Relaxed point defects in Bi4ITa3O16 (P1)

Each is one defect in a periodic cell, named by the atoms that it adds and removes. Nearby atoms may have rearranged, and its site needn't be the most stable one. Unless it was free, the lattice is the bulk crystal's, which may come from another functional.

I in place of one O atom (Bi16I5O63Ta12, charge +7), loosely relaxed in r2SCAN+rVV10:
96
Lattice="-11.3306 0.1184 0.1006 5.5769 -0.113 9.8844 -0.1218 11.8237 -0.063" pbc="T T T"
O -2.289 2.368 0.074
O -6.644 9.602 0.099
O -4.97 2.322 0.246
O -10.898 2.2 0.447
O -5.297 7.157 0.35
O -9.135 4.974 0.518
O -3.475 4.735 0.567
Ta 0.249 9.144 0.637
Bi -1.404 6.096 0.974
Bi -7.178 5.885 1.085
Ta -5.039 8.912 1.148
I -3.613 3.01 1.325
Bi -1.424 0.144 1.413
I -9.409 2.938 1.444
Bi -7.161 11.803 1.483
O 0.318 10.7 1.85
O -1.114 8.376 2.047
O -5.283 10.746 2.033
O -3.399 1.308 2.098
I -9.442 7.753 2.248
O -9.076 1.24 2.277
O -2.122 3.586 2.424
O -3.812 8.197 2.491
O -4.804 3.632 2.616
O 0.688 3.554 2.609
O -7.685 3.73 2.566
O -6.455 8.316 2.603
O -2.557 10.73 2.812
O -8.171 10.628 2.983
O -0.589 1.115 3.176
O -6.215 1.213 3.172
Ta -2.224 8.913 3.507
Bi 1.274 11.539 3.586
Bi -4.368 6.093 3.749
Bi -4.405 11.797 3.658
Ta -0.884 2.915 3.799
Ta -6.5 3.051 3.841
Ta -7.593 8.935 3.961
Bi 1.36 5.533 4.106
O -2.449 7.083 4.417
O -0.668 4.656 4.636
O -6.198 4.833 4.563
O -0.81 9.509 4.702
O -8.052 7.176 4.798
O 1.993 9.427 4.871
O -3.629 9.623 4.938
O -2.335 2.365 4.983
O -6.372 9.902 4.995
O 0.75 2.353 5.112
O -7.919 2.493 5.095
O -4.989 2.364 5.219
O 0.296 6.991 5.321
O -5.29 7.281 5.287
O -3.571 4.725 5.601
O 2.272 4.664 5.875
Ta 0.575 8.821 5.974
Bi -1.584 6.065 6.089
Bi -6.932 6.086 6.21
Ta -4.9 9.013 6.205
Bi -1.528 11.708 6.23
I 2.086 2.837 6.321
I -3.616 2.974 6.305
Bi -7.085 11.857 6.373
O 2.269 1.073 6.881
O -3.389 1.217 6.946
O 0.28 10.579 6.881
O -5.273 10.724 7.116
O -1.029 8.263 7.247
O -2.122 3.537 7.345
O -6.697 8.344 7.27
O 3.571 3.3 7.419
O 1.739 8.047 7.355
O -3.782 8.167 7.444
O 2.974 10.532 7.521
O 0.906 3.392 7.631
O -4.798 3.466 7.702
O -0.482 1.077 7.838
O -2.51 10.684 7.801
O -6.248 1.102 8.17
Ta 3.233 8.735 8.345
Bi 1.248 11.631 8.464
Ta -2.225 8.838 8.599
Bi -4.144 0.039 8.699
Ta -0.89 2.759 8.744
Bi 1.187 5.824 8.719
Bi -4.344 5.91 8.739
Ta 4.828 2.778 8.777
O 3.066 6.964 9.327
O -0.668 4.602 9.375
O 5.078 4.584 9.417
O -2.457 7.039 9.356
O 4.447 9.822 9.56
O 1.773 9.465 9.731
O -3.93 9.632 9.685
O -2.222 2.023 9.773
O -5.637 7.32 9.865

I in place of one O atom (Bi16I5O63Ta12, charge -1), loosely relaxed in r2SCAN+rVV10:
96
Lattice="-11.3306 0.1184 0.1006 5.5769 -0.113 9.8844 -0.1218 11.8237 -0.063" pbc="T T T"
O -6.559 9.643 0.06
O -5.226 2.288 0.264
O -3.531 4.937 0.317
O 0.248 2.032 0.468
O -5.324 7.204 0.478
O -9.194 5.081 0.671
Ta 0.33 9.095 0.738
Bi -1.596 5.925 0.941
Ta -4.982 8.942 1.149
I -3.794 2.982 1.244
Bi -7.205 5.919 1.237
Bi -1.352 0.193 1.346
I -9.469 2.919 1.449
Bi -7.147 11.754 1.425
O 0.377 10.683 1.895
O -3.397 1.199 1.999
O -1.132 8.442 2.044
O -5.289 10.734 2.064
O -9.041 1.189 2.161
O -7.631 3.623 2.316
O -1.82 3.77 2.391
I -9.654 7.511 2.532
O -6.555 8.364 2.549
O -3.828 8.306 2.563
O -4.806 3.61 2.67
O 0.958 3.422 2.843
O -2.501 10.779 2.822
O -6.139 1.191 2.996
O -8.161 10.651 2.991
O -0.496 1.114 3.055
Ta -2.2 8.952 3.523
Bi 1.323 11.659 3.635
Bi -4.213 0.071 3.673
Ta -6.634 2.944 3.849
Ta -0.949 2.894 3.788
Bi -4.352 6.073 3.788
Ta -7.612 8.894 3.986
O -2.326 7.122 4.337
O -6.327 4.768 4.549
O -2.431 2.154 4.661
O -8.119 2.322 4.679
Bi 1.639 5.38 4.703
O -0.773 9.558 4.704
O -0.544 4.563 4.792
O -7.843 7.198 4.88
O 1.995 9.441 4.888
O -3.547 9.659 4.993
O -6.368 9.838 5.008
O -5.216 7.359 5.213
O 0.291 1.983 5.318
O -5.388 2.098 5.301
O 0.35 7.005 5.392
O -3.592 5.126 5.519
Ta 0.564 8.837 6.002
Bi -1.65 5.954 6.072
Ta -4.863 9.003 6.196
Bi -1.337 -0.012 6.315
Bi -6.89 0.127 6.261
I -3.823 2.895 6.306
O 2.332 0.562 6.367
I 1.653 2.845 6.367
Bi -6.798 5.948 6.418
O 2.436 5.558 6.702
O -3.408 1.131 6.908
O 0.266 10.584 6.919
O -5.192 10.667 7.131
O -7.324 3.542 7.174
O -2.139 3.533 7.26
O -6.608 8.279 7.305
O -1.02 8.286 7.279
O 1.749 8.245 7.408
O -3.745 8.167 7.474
O 3.226 10.503 7.547
O 0.446 3.827 7.553
O -0.395 1.177 7.84
O -4.685 3.359 7.922
O -2.454 10.718 7.864
O -6.115 1.077 8.052
Bi 1.626 -0.028 8.288
Ta 3.342 8.761 8.362
Ta 4.708 2.753 8.629
Bi 1.127 5.959 8.587
Ta -2.209 8.869 8.628
Bi -4.155 0.076 8.705
Ta -1.057 2.855 8.723
Bi -4.339 5.912 8.842
O 3.09 6.976 9.223
O 3.152 1.987 9.366
O 5.026 4.551 9.451
O -2.451 7.089 9.468
O -2.431 1.916 9.558
O -0.879 4.584 9.553
O 4.599 9.786 9.583
O 1.915 9.445 9.82
O -3.814 9.575 9.827
O -5.608 7.316 9.905

I in place of one O atom (Bi16I5O63Ta12, charge -3), relaxed in r2SCAN+rVV10:
96
Lattice="-11.3306 0.1184 0.1006 5.5769 -0.113 9.8844 -0.1218 11.8237 -0.063" pbc="T T T"
O -3.332 9.372 0.057
O -5.25 7.234 0.345
O -5.439 1.859 0.534
O -10.904 2.097 0.498
O -3.568 5.07 0.591
Bi -1.633 6.06 0.844
Ta -10.73 9.133 1.035
Ta -4.846 8.955 1.151
Bi -1.382 0.049 1.283
I -3.829 2.827 1.293
Bi -6.912 0.127 1.36
I -9.535 2.937 1.485
Bi -6.725 6.046 1.624
I -9.946 6.222 1.599
O 0.471 10.869 1.666
O -5.21 10.77 1.883
O -3.401 1.15 2.021
O -6.647 8.501 2.135
O -0.999 8.529 2.075
O -8.975 1.356 2.22
O -2.059 3.381 2.203
O -3.799 8.214 2.549
O -7.59 3.805 2.612
O -9.555 8.937 2.566
O -4.708 3.437 2.824
O -2.53 10.722 2.773
O 0.799 3.259 2.94
O -8.075 10.997 2.935
O -0.543 0.994 3.039
O -6.095 1.166 3.054
Ta -7.852 9.056 3.535
Bi 1.258 11.58 3.533
Ta -2.046 8.923 3.62
Bi -4.318 11.76 3.642
Ta -1.098 2.799 3.741
Bi -4.426 5.827 3.69
Ta -6.572 2.855 3.923
O -7.959 7.26 4.098
O -2.084 7.233 4.437
O -1.167 4.504 4.51
Bi 1.939 5.561 4.472
O -0.584 9.723 4.581
O -6.358 9.81 4.638
O -2.516 1.93 4.668
O -7.963 2.135 4.843
O -5.985 4.536 4.85
O -3.541 9.628 4.894
O 2.221 9.643 4.975
O 0.68 7.144 5.144
O -5.342 7.23 5.085
O -5.238 1.981 5.404
O 0.12 2.066 5.502
Ta -5.045 8.932 5.873
Ta 0.787 8.865 6.029
Bi -1.389 5.971 6.072
I -3.796 2.833 6.326
O 0.896 4.666 6.298
O -3.494 5.492 6.298
Bi -7.257 11.803 6.287
Bi -1.502 11.78 6.288
I 1.581 2.832 6.413
Bi -6.906 5.801 6.47
O -5.321 10.718 6.81
O 0.366 10.679 6.838
O 2.193 1.002 6.977
O -6.714 8.41 7.043
O -0.96 8.372 6.972
O -3.373 1.193 7.08
O 3.751 3.626 7.301
O -3.93 8.21 7.322
O -1.89 3.441 7.405
O 1.883 8.331 7.433
O -2.612 10.582 7.685
O -4.765 3.4 7.841
O 3.159 10.552 7.783
O -6.174 1.083 7.984
O -0.648 0.912 8.123
O 0.96 3.018 8.154
Bi -4.248 6.181 8.158
Ta 3.674 8.698 8.519
Ta -2.077 8.826 8.499
Bi 1.284 11.627 8.51
Bi -4.548 11.588 8.567
Ta 4.697 2.757 8.688
Bi 1.076 5.76 8.747
O 3.107 6.722 8.844
Ta -1.041 2.738 8.92
O -2.238 6.973 8.892
O 5.024 10.008 9.45
O 3.292 1.914 9.591
O 4.93 4.384 9.645
O 5.205 7.638 9.555
O -0.68 9.564 9.566
O -0.611 4.394 9.814
O -3.616 9.325 9.785
O -2.561 2.142 9.866

I in place of one O atom (Bi16I5O63Ta12, charge -2, atomic moments summing to 0.8 μB), loosely relaxed in r2SCAN+rVV10:
96
Lattice="-11.3306 0.1184 0.1006 5.5769 -0.113 9.8844 -0.1218 11.8237 -0.063" pbc="T T T"
O -5.233 7.293 0.259
O -5.307 2.033 0.476
O -10.977 2.18 0.561
O -3.514 5.169 0.657
Bi -1.522 6.034 0.969
Ta -10.702 9.031 1.05
I -9.636 5.621 1.108
Ta -4.889 8.993 1.144
Bi -1.285 0.029 1.329
I -3.77 2.861 1.318
Bi -7.056 11.848 1.354
I -9.474 2.803 1.54
Bi -6.662 6.058 1.457
O 0.389 10.7 1.896
O -3.353 1.151 1.993
O -9.028 1.085 2.135
O -5.255 10.71 2.054
O -0.95 8.361 2.195
O -1.88 3.44 2.27
O -6.599 8.339 2.273
O -9.461 8.451 2.342
O -7.472 3.654 2.504
O -3.749 8.217 2.454
O -2.518 10.683 2.73
O -4.63 3.407 2.9
O -8.152 10.744 2.86
O -0.53 0.992 3.126
O -6.053 1.112 3.065
O 0.975 3.145 3.051
Ta -7.879 8.874 3.601
Ta -2.113 8.906 3.592
Bi 1.303 11.548 3.622
Bi -4.263 11.808 3.642
Ta -0.997 2.8 3.808
Ta -6.516 2.858 3.892
Bi -4.31 5.87 3.87
Bi 1.316 5.742 4.092
O -8.162 7.119 4.311
O -0.869 4.629 4.532
O -2.339 7.202 4.489
O -2.486 2.05 4.686
O -0.821 9.745 4.733
O -7.916 2.054 4.766
O -6.042 4.566 4.823
O 1.943 9.505 4.775
O -3.704 9.618 4.814
O -6.564 9.668 4.817
O -5.435 7.228 5.134
O 0.276 7.234 5.16
O -5.249 1.945 5.433
O 0.147 2.154 5.513
O 1.575 4.933 6.048
O -3.584 5.389 5.971
Ta -5.056 8.966 5.98
Bi -1.502 5.996 6.133
Ta 0.627 8.898 6.086
Bi -1.323 0.025 6.319
Bi -7.051 0.095 6.329
I -3.814 2.847 6.324
I 1.762 2.871 6.292
Bi -6.991 5.943 6.318
O 2.247 1.064 6.938
O -5.302 10.711 6.893
O 0.371 10.705 6.884
O -3.334 1.211 7.052
O 3.727 3.484 7.185
O -6.671 8.36 7.219
O -1.012 8.353 7.151
O -1.926 3.524 7.349
O -3.857 8.2 7.317
O 1.845 8.267 7.363
O 3.105 10.6 7.662
O -2.559 10.719 7.701
O -4.779 3.421 7.849
O 0.983 3.268 7.931
O -0.51 1.034 8.045
O -6.174 1.1 8.007
Bi -4.476 6.048 7.975
Ta 3.523 8.846 8.494
Bi 1.321 11.755 8.531
Ta -2.168 8.859 8.635
Bi -4.364 11.673 8.568
Ta 4.648 2.759 8.666
Bi 1.257 5.821 8.742
Ta -0.99 2.808 8.824
O 3.145 7.027 9.194
O -2.228 7.213 9.397
O 3.214 1.937 9.546
O 4.779 4.483 9.457
O -0.554 4.537 9.641
O 4.769 9.811 9.639
O -2.432 2.061 9.73
O -3.748 9.642 9.733
O 2.018 9.505 9.841
O -0.823 9.68 9.756
O -5.654 7.468 9.85

I in place of one Bi atom (Bi15I5O64Ta12, charge +2), loosely relaxed in r2SCAN+rVV10:
96
Lattice="-11.3306 0.1184 0.1006 5.5769 -0.113 9.8844 -0.1218 11.8237 -0.063" pbc="T T T"
O -0.956 9.646 0.1
O -6.708 9.65 0.222
O -10.805 2.551 0.289
O -5.382 7.259 0.32
O -5.367 2.25 0.363
O -10.994 7.259 0.445
O -9.213 4.869 0.588
O -3.594 5.096 0.622
Bi -1.579 5.872 1.092
Bi -7.135 5.987 1.114
Ta -4.998 8.943 1.208
I -3.807 2.891 1.286
I -9.399 3.157 1.347
Ta -10.631 8.995 1.276
Bi -1.35 11.721 1.262
I -7.013 11.723 1.63
O -8.632 0.724 1.775
O -3.418 1.099 1.869
O 0.426 10.651 2.043
O -5.322 10.74 2.122
O -7.376 3.808 2.236
O -1.93 3.588 2.263
O -3.709 8.326 2.459
O -0.85 8.274 2.478
O -9.303 8.391 2.5
O 0.802 3.806 2.63
O -6.465 8.233 2.571
O -0.117 1.262 2.746
O -6.147 1.094 2.91
O -4.694 3.386 2.859
O -7.826 10.686 2.933
O -2.388 10.759 2.892
Bi 1.621 0.056 3.535
Bi -3.973 0.132 3.748
Ta -0.896 2.852 3.657
Ta -2.15 8.879 3.689
Ta -6.607 2.977 3.773
Ta -7.791 8.774 3.805
Bi 1.153 5.912 3.86
Bi -4.419 6.04 3.914
O -8.166 2.157 4.341
O -2.296 1.833 4.373
O -8.116 7.063 4.544
O -2.497 7.108 4.484
O -0.698 4.632 4.578
O -6.358 4.681 4.661
O 1.922 9.5 4.815
O -3.758 9.607 4.923
O -0.963 9.59 5.021
O -6.647 9.606 5.129
O -5.408 2.076 5.25
O 0.281 2.056 5.277
O 0.22 7.146 5.356
O -5.413 7.193 5.379
O 2.018 4.957 5.542
O -3.603 5.026 5.579
Bi -1.627 5.856 6.104
Ta 0.663 8.877 6.111
I 1.791 2.777 6.209
I -3.803 2.875 6.22
Bi -7.327 5.828 6.192
Ta -5.016 8.921 6.177
Bi -1.429 11.741 6.285
Bi -7.074 11.807 6.363
O -3.408 1.143 6.946
O 2.228 1.059 6.898
O 0.382 10.655 6.992
O 3.745 3.495 7.116
O -5.287 10.694 7.076
O -1.99 3.527 7.167
O 1.927 8.211 7.382
O -3.772 8.172 7.456
O -0.895 8.302 7.497
O -4.782 3.543 7.62
O -6.542 8.307 7.551
O 0.862 3.411 7.684
O -2.502 10.65 7.837
O 3.183 10.657 7.837
O -0.569 1.086 8.011
O -6.088 1.153 8.023
Ta 4.686 2.8 8.613
Ta 3.459 8.812 8.599
Bi 1.335 11.754 8.582
Bi -4.163 -0.003 8.689
Ta -1.022 2.854 8.71
Ta -2.239 8.85 8.663
Bi 1.237 5.936 8.771
Bi -4.52 6.07 8.753
O 4.879 4.665 9.332
O -0.697 4.699 9.398
O 3.27 2.018 9.491
O -2.613 7.023 9.473
O 3.106 7.083 9.461
O -2.573 2.385 9.612
O -3.896 9.569 9.821
O 1.776 9.574 9.816

I in place of one Bi atom (Bi15I5O64Ta12, charge +1, atomic moments summing to 0.8 μB), loosely relaxed in r2SCAN+rVV10:
96
Lattice="-11.3306 0.1184 0.1006 5.5769 -0.113 9.8844 -0.1218 11.8237 -0.063" pbc="T T T"
O -6.596 9.61 0.066
O -0.932 9.634 0.078
O -5.308 2.333 0.326
O -10.79 2.53 0.281
O -5.359 7.236 0.375
O -10.982 7.25 0.467
O -9.199 4.862 0.575
O -3.591 5.077 0.62
Bi -1.566 5.867 1.105
Bi -7.137 5.985 1.123
Ta -4.992 8.971 1.204
I -3.769 2.921 1.277
I -9.396 3.149 1.348
Ta -10.635 9.011 1.273
Bi -1.355 11.754 1.286
I -7.062 11.782 1.521
O -8.687 0.757 1.806
O -3.396 1.112 1.875
O 0.427 10.656 2.044
O -5.283 10.785 2.036
O -7.362 3.804 2.228
O -1.912 3.654 2.287
O -3.72 8.33 2.475
O -0.856 8.283 2.479
O -9.318 8.431 2.512
O 0.824 3.802 2.621
O -6.504 8.372 2.553
O -0.168 1.286 2.728
O -4.681 3.413 2.835
O -6.153 1.1 2.89
O -2.387 10.761 2.907
O -7.913 10.812 3.299
Bi 1.646 0.005 3.594
Bi -4.042 0.113 3.692
Ta -0.899 2.854 3.664
Ta -2.161 8.882 3.688
Ta -6.603 2.954 3.756
Bi 1.177 5.934 3.842
Ta -7.818 8.882 3.809
Bi -4.412 6.016 3.894
O -8.165 2.161 4.347
O -2.31 1.87 4.393
O -8.143 7.11 4.543
O -2.497 7.101 4.477
O -0.672 4.647 4.569
O -6.343 4.678 4.634
O 1.859 9.476 4.879
O -3.776 9.593 4.926
O -0.989 9.577 5.045
O -5.392 2.074 5.229
O -6.665 9.564 5.224
O 0.284 2.091 5.276
O 0.224 7.118 5.355
O -5.41 7.175 5.356
O 2.042 4.927 5.489
O -3.593 5.003 5.55
Bi -7.322 5.864 6.139
Bi -1.614 5.854 6.09
I 1.802 2.779 6.204
I -3.792 2.865 6.205
Ta 0.621 8.843 6.158
Ta -5.016 8.894 6.185
Bi -1.431 11.735 6.282
Bi -7.073 11.763 6.349
O 2.206 1.04 6.892
O -3.405 1.125 6.936
O 3.764 3.497 7.117
O 0.338 10.616 7.052
O -5.293 10.665 7.101
O -1.977 3.516 7.155
O -0.949 8.203 7.449
O 1.898 8.18 7.424
O -3.793 8.125 7.462
O -4.768 3.528 7.617
O -6.544 8.25 7.568
O 0.868 3.436 7.668
O -2.519 10.627 7.802
O 3.173 10.628 7.818
O -6.077 1.139 8.005
O -0.553 1.089 8.006
Ta 4.703 2.792 8.596
Ta -2.241 8.836 8.65
Ta 3.465 8.797 8.607
Bi 1.329 11.746 8.591
Bi -4.168 -0.002 8.679
Ta -1.012 2.859 8.7
Bi 1.231 5.951 8.78
Bi -4.523 6.062 8.765
O 4.891 4.648 9.356
O -0.725 4.72 9.388
O 3.294 1.999 9.475
O -2.615 7.027 9.492
O 3.105 7.068 9.474
O -2.55 2.357 9.601
O -3.865 9.559 9.826
O 1.825 9.564 9.829
